Relaxed surfaces of Hf6Co16Si7 (Fm-3m)

Miller indices refer to the conventional cell with roughly a = 11.3 Å. A slab's termination, or an adsorbate's site, needn't be the most stable one. Unless it was free, the lattice is the bulk crystal's, which may come from another functional.

A (110) slab (48 Co, 18 Hf and 21 Si atoms), relaxed in r2SCAN with the first 29 atoms held:
87
Lattice="7.9905 0 0 0 11.3002 0 0 0 25.7527" pbc="T T F"
Si 0 0 11.495
Co 1.233 1.953 11.495
Co 6.757 1.953 11.495
Hf 3.995 2.34 11.495
Co 2.082 4.297 11.495
Co 5.908 4.297 11.495
Si 0 5.65 11.495
Si 3.995 5.65 11.495
Co 2.082 7.003 11.495
Co 5.908 7.003 11.495
Hf 3.995 8.961 11.495
Co 1.233 9.347 11.495
Co 6.757 9.347 11.495
Co 0 3.697 12.728
Co 0 7.603 12.728
Hf 2.341 0 13.15
Hf 5.65 0 13.15
Co 3.995 4.297 13.408
Co 3.995 7.003 13.408
Si 1.998 2.825 13.493
Si 5.993 2.825 13.493
Si 1.998 8.475 13.493
Si 5.993 8.475 13.493
Co 0 1.353 13.577
Co 0 9.947 13.577
Hf 1.654 5.65 13.836
Hf 6.336 5.65 13.836
Co 3.995 1.953 14.257
Co 3.995 9.347 14.257
Si 0 0 7.517
Si 3.995 0 7.514
Co 2.696 3.724 7.505
Co 5.295 3.724 7.505
Co 2.696 7.577 7.505
Co 5.295 7.577 7.505
Co 1.956 1.325 7.582
Co 6.034 1.325 7.582
Hf 0 3.134 7.6
Si 3.995 5.65 7.59
Hf 0 8.166 7.6
Co 1.956 9.975 7.582
Co 6.034 9.975 7.582
Co 3.995 1.977 8.623
Co 3.995 9.323 8.623
Hf 1.695 5.65 9.167
Hf 6.295 5.65 9.167
Co 0 1.339 9.433
Co 0 9.961 9.433
Si 2.04 2.831 9.526
Si 5.951 2.831 9.526
Si 2.04 8.47 9.526
Si 5.951 8.47 9.526
Co 3.995 4.295 9.597
Co 3.995 7.005 9.597
Hf 2.342 0 9.87
Hf 5.649 0 9.87
Co 0 3.705 10.193
Co 0 7.595 10.193
Si 0 0 15.539
Si 3.995 0 15.485
Co 1.919 1.352 15.485
Co 6.072 1.352 15.485
Hf 0 3.322 15.485
Co 2.767 3.685 15.493
Co 5.223 3.685 15.493
Si 3.995 5.65 15.481
Co 2.767 7.616 15.493
Co 5.223 7.616 15.493
Hf 0 7.978 15.485
Co 1.919 9.949 15.485
Co 6.072 9.949 15.485
Co 3.995 1.925 16.808
Co 3.995 9.375 16.808
Hf 1.648 5.65 17.069
Hf 6.342 5.65 17.069
Co 0 1.463 17.383
Co 0 9.837 17.383
Si 1.957 2.802 17.515
Si 6.033 2.802 17.515
Si 1.957 8.498 17.515
Si 6.033 8.498 17.515
Hf 2.176 0 17.649
Hf 5.814 0 17.649
Co 3.995 4.335 17.575
Co 3.995 6.966 17.574
Co 0 3.891 18.109
Co 0 7.409 18.109

A (110) slab (48 Co, 18 Hf and 21 Si atoms, net moment 0.3 μB), relaxed in r2SCAN with the first 33 atoms held:
87
Lattice="7.9905 0 0 0 11.3002 0 0 0 26.9857" pbc="T T F"
Co 3.995 1.953 11.495
Co 3.995 9.347 11.495
Hf 1.654 5.65 11.917
Hf 6.336 5.65 11.917
Co 0 1.353 12.175
Co 0 9.947 12.175
Si 1.998 2.825 12.26
Si 5.993 2.825 12.26
Co 3.995 4.297 12.344
Co 3.995 7.003 12.344
Si 1.998 8.475 12.26
Si 5.993 8.475 12.26
Hf 2.341 0 12.603
Hf 5.65 0 12.603
Co 0 3.697 13.024
Co 0 7.603 13.024
Si 0 0 14.257
Co 1.233 1.953 14.257
Co 6.757 1.953 14.257
Hf 3.995 2.34 14.257
Co 2.082 4.297 14.257
Co 5.908 4.297 14.257
Si 0 5.65 14.257
Si 3.995 5.65 14.257
Co 2.082 7.003 14.257
Co 5.908 7.003 14.257
Hf 3.995 8.961 14.257
Co 1.233 9.347 14.257
Co 6.757 9.347 14.257
Co 0 3.697 15.49
Co 0 7.603 15.49
Hf 2.341 0 15.912
Hf 5.65 0 15.912
Co 0 3.832 7.641
Hf 2.175 11.289 8.111
Hf 5.816 11.289 8.111
Si 1.971 2.783 8.232
Si 6.019 2.783 8.232
Co 3.995 4.358 8.182
Co 3.995 7.036 8.177
Si 1.968 8.508 8.26
Si 6.022 8.508 8.26
Co 0 1.449 8.361
Co 0 9.756 8.376
Hf 1.707 5.604 8.661
Hf 6.283 5.604 8.661
Co 3.995 1.917 8.946
Co 3.995 9.407 8.968
Co 2.759 3.693 10.245
Co 5.231 3.693 10.245
Co 2.758 7.604 10.238
Co 5.233 7.604 10.238
Si 0 11.286 10.197
Si 3.995 0.014 10.28
Co 1.913 1.349 10.273
Co 6.078 1.349 10.273
Hf 0 3.328 10.255
Si 3.995 5.638 10.323
Hf 0 8.01 10.312
Co 1.918 9.953 10.281
Co 6.072 9.953 10.281
Si 2.02 2.834 16.233
Si 5.971 2.834 16.233
Co 3.995 4.297 16.16
Co 3.995 6.999 16.152
Si 2.038 8.469 16.222
Si 5.953 8.469 16.222
Co 0 1.352 16.332
Co 0 9.951 16.318
Hf 1.698 5.654 16.566
Hf 6.292 5.654 16.566
Co 3.995 1.999 17.07
Co 3.995 9.314 17.132
Hf 0 8.157 18.143
Si 0 0.014 18.231
Co 1.981 1.292 18.233
Co 6.01 1.292 18.233
Hf 0 3.098 18.181
Si 3.995 5.637 18.15
Co 2.691 7.563 18.236
Co 5.299 7.563 18.236
Co 1.935 9.954 18.178
Co 6.055 9.954 18.178
Co 2.695 3.716 18.289
Co 5.295 3.716 18.289
Si 3.995 11.25 18.27
Co 3.995 2.11 19.407

A (111) slab (32 Co, 12 Hf and 14 Si atoms, net moment 1 μB), relaxed in r2SCAN with the first 20 atoms held:
58
Lattice="7.9905 0 0 -3.9952 6.92 0 0 0 27.1294" pbc="T T F"
Co 0 2.209 11.543
Co -2.082 5.815 11.543
Co 2.082 5.815 11.543
Hf 2.341 1.352 12.673
Hf 5.65 1.352 12.673
Hf 3.995 4.217 12.673
Co -1.233 3.901 12.897
Co 1.233 3.901 12.897
Co 0 6.037 12.897
Co 0 0 13.105
Si 0 2.307 14.024
Si -1.998 5.767 14.024
Si 1.998 5.767 14.024
Co 0 4.613 14.943
Co 1.233 0.712 15.152
Co 6.757 0.712 15.152
Co 3.995 5.496 15.152
Hf 3.995 0.396 15.375
Hf 2.341 3.262 15.375
Hf 5.65 3.262 15.375
Si 1.92 1.109 7.68
Si 6.07 1.109 7.68
Si 3.995 4.703 7.68
Co 0 0 8.334
Co 3.995 0.83 8.566
Co 2.716 3.045 8.566
Co 5.274 3.045 8.566
Hf 0 2.642 8.931
Hf -1.707 5.599 8.931
Hf 1.707 5.599 8.931
Co 1.911 1.104 10.015
Co 6.079 1.104 10.015
Co 3.995 4.713 10.015
Co 3.995 2.307 10.609
Si 0 0 10.73
Si 3.995 0.024 10.766
Si 2.018 3.448 10.766
Si 5.972 3.448 10.766
Co 0 4.613 10.817
Co 0 2.405 16.503
Co -1.912 5.717 16.503
Co 1.912 5.717 16.503
Co 0 0 17.256
Si 2.011 1.161 17.253
Si 5.98 1.161 17.253
Si 0 4.613 17.309
Si 3.995 4.598 17.253
Co 3.995 2.307 17.494
Co -1.931 3.498 18.12
Co 1.931 3.498 18.12
Co 0 6.843 18.12
Hf 0 1.999 19.066
Hf -2.264 5.92 19.066
Hf 2.264 5.92 19.066
Co 2.734 1.578 19.424
Co 5.257 1.578 19.424
Co 3.995 3.763 19.424
Co 0 4.613 19.615

A (100) slab (32 Co, 12 Hf and 14 Si atoms), relaxed in r2SCAN with the first 24 atoms held:
58
Lattice="7.9905 0 0 0 7.9905 0 0 0 24.9475" pbc="T T F"
Si 1.998 1.998 10.325
Si 5.993 1.998 10.325
Si 1.998 5.993 10.325
Si 5.993 5.993 10.325
Hf 0 0 10.811
Co 2.762 0 11.197
Co 5.228 0 11.197
Co 0 2.762 11.197
Co 0 5.228 11.197
Co 3.995 2.082 11.797
Co 2.082 3.995 11.797
Co 5.908 3.995 11.797
Co 3.995 5.908 11.797
Si 3.995 0 13.15
Hf 1.654 1.654 13.15
Hf 6.336 1.654 13.15
Si 0 3.995 13.15
Si 3.995 3.995 13.15
Hf 1.654 6.336 13.15
Hf 6.336 6.336 13.15
Co 3.995 2.082 14.503
Co 2.082 3.995 14.503
Co 5.908 3.995 14.503
Co 3.995 5.908 14.503
Si 3.995 0 7.414
Si 0 3.995 7.414
Hf 2.31 2.31 7.617
Hf 5.68 2.31 7.617
Hf 2.31 5.68 7.617
Hf 5.68 5.68 7.617
Si 0 0 7.681
Co 1.933 0 8.815
Co 6.057 0 8.815
Co 0 1.933 8.815
Co 0 6.057 8.815
Co 3.995 1.245 9.418
Co 1.245 3.995 9.418
Co 6.745 3.995 9.418
Co 3.995 6.745 9.418
Hf 3.995 3.995 9.827
Co 2.775 0 15.107
Co 5.216 0 15.107
Co 0 2.775 15.107
Co 0 5.216 15.107
Hf 0 0 15.424
Si 2.024 2.024 15.936
Si 5.966 2.024 15.936
Si 2.024 5.966 15.936
Si 5.966 5.966 15.936
Hf 3.995 3.995 16.327
Co 3.995 1.204 16.925
Co 1.204 3.995 16.925
Co 6.786 3.995 16.925
Co 3.995 6.786 16.925
Co 1.843 0 17.407
Co 6.148 0 17.407
Co 0 1.843 17.407
Co 0 6.148 17.407

A (311) slab (48 Co, 18 Hf and 21 Si atoms, net moment 1.8 μB), relaxed in r2SCAN with the first 34 atoms held:
87
Lattice="7.9905 0 0 -3.9952 13.2507 0 0 0 26.3993" pbc="T T F"
Co 3.995 12.097 11.16
Si 1.998 3.012 11.496
Si 5.993 3.012 11.496
Si 3.995 9.637 11.496
Co 3.995 7.177 11.832
Co 1.913 0.577 11.976
Co 6.077 0.577 11.976
Co 3.995 1.948 11.959
Co 0 6.306 12.085
Hf -1.654 11.133 12.201
Hf 1.654 11.133 12.201
Co 0 2.307 12.792
Hf 3.995 4.611 12.787
Co -1.233 4.447 13.137
Co 1.233 4.447 13.137
Si 0 0 13.2
Si 3.995 0 13.2
Si -1.998 6.625 13.2
Si 1.998 6.625 13.2
Co 2.762 8.804 13.263
Co 5.228 8.804 13.263
Hf 0 8.639 13.612
Co 3.995 10.943 13.608
Hf 2.341 2.117 14.198
Hf 5.65 2.117 14.198
Co 3.995 6.945 14.314
Co 0 11.303 14.441
Co -2.082 12.674 14.423
Co 2.082 12.674 14.423
Co 0 6.074 14.567
Si 0 3.614 14.903
Si -1.998 10.239 14.903
Si 1.998 10.239 14.903
Co 0 1.154 15.239
Co 0 5.657 7.599
Co -1.985 6.749 8.679
Co 1.985 6.749 8.679
Co 0 8.148 8.75
Hf 1.752 4.082 8.908
Hf 6.239 4.082 8.908
Co 3.995 8.345 9.309
Hf 0 10.671 9.566
Si 3.995 5.979 9.749
Co -2.654 10.385 9.732
Co 2.654 10.385 9.732
Co 2.769 1.601 9.815
Co 5.221 1.601 9.815
Si 0 6.097 9.84
Si -2.085 12.663 9.888
Si 2.085 12.663 9.888
Co 3.995 3.699 10.201
Hf 0 1.404 10.28
Hf -1.632 8.188 10.835
Hf 1.632 8.188 10.835
Co 0 4.059 10.931
Co 0 12.932 10.853
Co 2.094 5.455 11.034
Co 5.897 5.455 11.034
Co -1.907 7.809 15.37
Co 1.907 7.809 15.37
Co 3.995 9.181 15.421
Co 3.995 0.275 15.511
Hf 2.334 5.106 15.544
Hf 5.656 5.106 15.544
Co 0 9.551 16.135
Hf 3.995 11.855 16.07
Si 1.935 0.621 16.55
Si 6.055 0.621 16.55
Si 0 7.237 16.589
Si 3.995 7.184 16.585
Co -1.305 11.661 16.611
Co 1.305 11.661 16.611
Co 1.306 2.799 16.661
Co 6.684 2.799 16.661
Hf 3.995 2.636 16.974
Co 0 4.864 17.054
Hf -2.251 9.229 17.547
Hf 2.251 9.229 17.547
Co -1.913 6.596 17.776
Co 1.913 6.596 17.776
Co 0 13.204 17.838
Co 3.995 5.325 17.968
Si 1.999 4.318 18.139
Si 5.991 4.318 18.139
Si 0 10.711 18.281
Co 0 8.468 18.55
Co 3.995 7.583 18.843
